Relaxed surfaces of La2Pd12Au5 (R-3m)

Miller indices refer to the conventional cell with roughly a = 9.3 Å, c = 13.9 Å. A slab's termination, or an adsorbate's site, needn't be the most stable one. Unless it was free, the lattice is the bulk crystal's, which may come from another functional.

A (11-23) slab (20 Au, 8 La and 48 Pd atoms), relaxed in r2SCAN with the first 27 atoms held:
76
Lattice="7.0363 0 0 -0.9508 14.8285 0 0 0 27.8742" pbc="T T F"
Pd 6.534 7.46 11.454
Pd 5.135 9.711 12.249
Au 4.243 12.697 12.238
Pd -0.061 14.195 12.249
Pd 3.295 4.423 12.551
Pd 0.765 5.53 12.74
Au 5.61 0.585 12.892
Pd 2.468 10.469 13.043
Pd -0.061 11.576 13.233
Pd 3.295 1.804 13.535
Au 6.026 3.302 13.545
Pd 5.135 6.288 13.535
Pd 3.735 8.54 14.329
Pd 0.765 1.096 14.406
La 0.219 8.573 14.418
Au 1.617 3.668 14.519
Au 4.659 11.082 14.519
Pd 2.468 6.24 14.632
La 2.063 13.592 14.62
Pd 5.583 13.625 14.709
Pd 5.135 1.048 15.503
Au 4.243 4.034 15.493
Pd -0.061 5.532 15.503
Pd 2.344 10.589 15.805
Pd -0.186 11.696 15.995
Au 4.659 6.751 16.146
Pd 2.468 1.806 16.297
Au 5.545 13.56 7.835
Pd 4.419 11.116 7.926
Au 2.702 6.078 7.997
Pd 1.589 3.437 8.171
Pd 0.067 1.32 8.317
Pd 3.32 8.654 8.36
La 1.337 10.89 8.381
La 3.922 1.371 8.511
Pd 5.969 3.648 8.884
Au 5.351 6.488 8.947
Pd 0.875 7.884 9.022
Pd 3.167 13.172 9.18
Pd 0.637 14.231 9.411
Au 5.669 9.244 9.465
Pd 3.434 4.292 9.81
Pd 0.905 5.374 9.976
Au 5.979 11.951 10.222
Pd 5.067 14.746 10.314
Pd 3.389 10.543 10.389
Pd 4.734 2.375 11.085
Pd 0.752 9.768 11.127
La 1.064 2.418 11.162
Au 1.591 12.364 11.236
Pd 3.344 0.127 11.322
Au 5.621 4.915 11.269
La 3.061 7.401 11.301
Pd 0.012 2.837 16.578
Au 5.006 9.501 16.742
Pd 2.392 8.029 16.771
Pd 4.201 12.444 16.832
Pd 2.795 14.704 17.494
Au 4.591 2.498 17.716
Pd -0.123 7.31 17.654
La -0.918 14.779 17.713
La 2.002 5.043 17.828
Pd 1.571 12.404 17.818
Au 0.633 9.874 17.905
Pd 5.908 4.876 17.956
Pd 6.017 11.867 18.744
Pd 4.231 6.753 18.835
Au 3.282 10.436 18.758
Pd 2.115 2.168 18.95
Pd 5.518 9.045 19.335
Pd 6.627 2.632 19.413
Pd 1.967 8.024 19.391
Au 3.723 13.127 19.539
Pd 1.088 14.316 19.609
Pd 3.996 4.132 19.733
Au 4.426 1.028 20.03

A (11-26) slab (25 Au, 10 La and 60 Pd atoms), relaxed in r2SCAN with the first 36 atoms held:
95
Lattice="11.6254 0 0 4.2588 14.2356 0 0 0 25.7723" pbc="T T F"
Pd 7.638 5.492 11.113
Pd 3.867 12.565 11.064
Au 6.827 12.557 11.1
Pd 9.594 13.989 11.113
Pd 3.108 4.895 11.303
Pd 12.506 9.2 11.303
Pd 10.203 5.351 11.733
La 12.334 12.398 11.797
Au 0.978 0.506 11.924
La 5.507 2.85 12.051
Pd 7.638 9.897 12.114
Pd 5.335 6.048 12.544
Pd 3.108 10.353 12.544
Pd 8.247 1.26 12.735
Au 11.014 2.692 12.748
Pd 10.203 9.756 12.735
Pd 2.348 2.683 12.783
Au 12.604 5.018 12.95
Au 8.921 12.136 12.95
Pd 11.234 7.353 13.116
Pd 3.379 0.28 13.165
Au 2.568 7.345 13.152
Pd 5.335 8.777 13.165
Pd 8.247 3.988 13.355
Pd 14.733 13.919 13.355
Pd 5.944 0.139 13.785
La 8.075 7.186 13.849
Au 12.604 9.53 13.976
La 5.507 11.874 14.103
Pd 3.379 4.685 14.166
Pd 1.077 0.836 14.596
Pd 10.474 5.141 14.596
Pd 5.944 4.544 14.787
Pd 8.247 10.283 14.787
Au 11.014 11.715 14.8
Pd 13.974 11.707 14.835
Au 9.394 10.927 7.77
Pd 11.588 6.007 8.456
La 14.026 13.147 8.468
Pd 10.243 2.227 8.642
Au 5.312 1.195 8.684
Au 13.121 8.287 8.71
Au 7.948 13.186 8.677
Pd 2.664 5.77 8.789
Pd 7.731 6.998 8.757
Pd 5.418 11.948 8.779
Pd 10.864 13.005 8.839
Pd 9.31 4.854 8.932
Pd 0.649 0.32 9.15
Au 6.816 3.505 9.09
Pd 11.756 10.571 9.087
Pd 4.002 3.428 9.283
Pd 7.431 9.839 9.269
Au 5.295 5.763 9.652
Pd 14.34 10.595 9.672
La 12.436 3.46 9.895
Pd 7.665 0.878 9.966
La 9.888 8.107 10.053
Pd 3.082 1.154 10.373
Pd 9.464 11.242 10.467
Au 3.64 7.852 10.596
Pd 10.132 0.683 10.833
Pd 12.596 6.572 10.803
Au 5.2 10.2 10.803
Au 8.932 3.1 10.877
Pd 6.508 7.861 10.913
Pd 7.073 2.177 14.981
Au 4.69 6.967 15.04
Pd 12.625 3.454 15.097
Pd 3.427 9.34 15.069
Au 12.616 14.059 15.069
Au 9.966 2.145 15.305
Pd 10.482 8.744 15.447
Pd 8.438 12.988 15.524
La 3.714 1.927 15.797
La 12.764 6.542 16.009
Pd 5.892 9.294 15.987
Au 8.308 4.236 16.24
Pd 15.038 13.71 16.255
Pd 6.128 0.199 16.598
Pd 6.005 13.408 16.6
Pd 9.657 6.504 16.724
Pd 12.859 9.709 16.742
Au 6.781 6.48 16.805
Pd 4.253 5.193 16.955
Pd 5.837 3.054 17.135
Pd 10.944 4.136 17.109
Pd 12.443 12.337 17.122
Au 0.59 1.631 17.181
Au 8.292 8.729 17.159
Au 10.023 10.92 17.199
Pd 7.259 11.229 17.184
Pd 3.296 7.805 17.25
La 3.756 11.115 17.408
Pd 2.02 3.96 17.452

A (10-14) slab (20 Au, 8 La and 48 Pd atoms), relaxed in r2SCAN with the first 28 atoms held:
76
Lattice="9.2542 0 0 0 11.6254 0 0 0 27.6292" pbc="T T F"
Pd 2.368 5.681 11.612
Pd 6.886 5.681 11.612
Pd 3.228 10.549 12.249
Pd 6.026 10.549 12.249
Pd 4.627 4.65 12.517
La 0 10.377 12.477
Au 4.627 1.691 12.554
Au 2.314 3.28 12.873
Au 6.941 3.28 12.873
Pd 0 1.911 13.228
Au 0 4.87 13.191
La 4.627 7.809 13.268
Pd 1.399 7.637 13.496
Pd 7.855 7.637 13.496
Pd 2.259 0.879 14.133
Pd 6.996 0.879 14.133
Pd 2.798 5.41 14.451
Pd 6.456 5.41 14.451
Au 4.627 11.222 14.451
Pd 2.259 9.94 14.769
Pd 6.996 9.94 14.769
Pd 1.399 3.182 15.405
Pd 7.855 3.182 15.405
La 4.627 3.01 15.633
Au 0 5.949 15.71
Pd 0 8.909 15.674
Au 2.314 7.539 16.029
Au 6.941 7.539 16.029
Au 4.627 2.855 8.032
Pd 2.234 4.229 8.221
Pd 7.02 4.229 8.221
Pd 3.235 8.212 8.372
Pd 6.019 8.212 8.372
Pd 2.236 1.567 8.652
Pd 7.018 1.567 8.652
Pd 1.329 6.522 9.02
Pd 7.926 6.522 9.02
Au 0 9.03 9.309
Pd 0 0.355 9.522
La 4.627 5.959 9.455
Au 2.293 10.595 9.493
Au 6.961 10.595 9.493
Au 4.627 0.604 9.917
La 0 3.486 10.132
Pd 4.627 9.422 10.28
Pd 3.292 3.297 10.427
Pd 5.962 3.297 10.427
Pd 2.342 8.289 11
Pd 6.913 8.289 11
Pd 1.883 1.07 11.343
Pd 7.372 1.07 11.343
Au 0 6.95 11.306
La 0 0.464 16.33
Pd 4.627 6.218 16.311
Au 4.627 9.132 16.365
Pd 3.186 0.335 16.657
Pd 6.068 0.335 16.657
Pd 2.433 5.047 17.15
Pd 6.821 5.047 17.15
Pd 2.141 9.649 17.656
Pd 7.114 9.649 17.656
Au 0 3.976 17.756
Pd 2.284 2.57 18.022
Pd 6.97 2.57 18.022
La 0 7.602 18.534
Pd 3.287 7.3 18.615
Pd 5.967 7.3 18.615
Pd 4.627 1.606 18.657
Au 4.627 10.271 18.865
Pd 0 10.585 18.878
La 4.627 4.624 19.139
Au 0 1.656 19.286
Au 2.366 0.188 19.358
Au 6.888 0.188 19.358
Pd 1.438 5.451 19.589
Pd 7.816 5.451 19.589
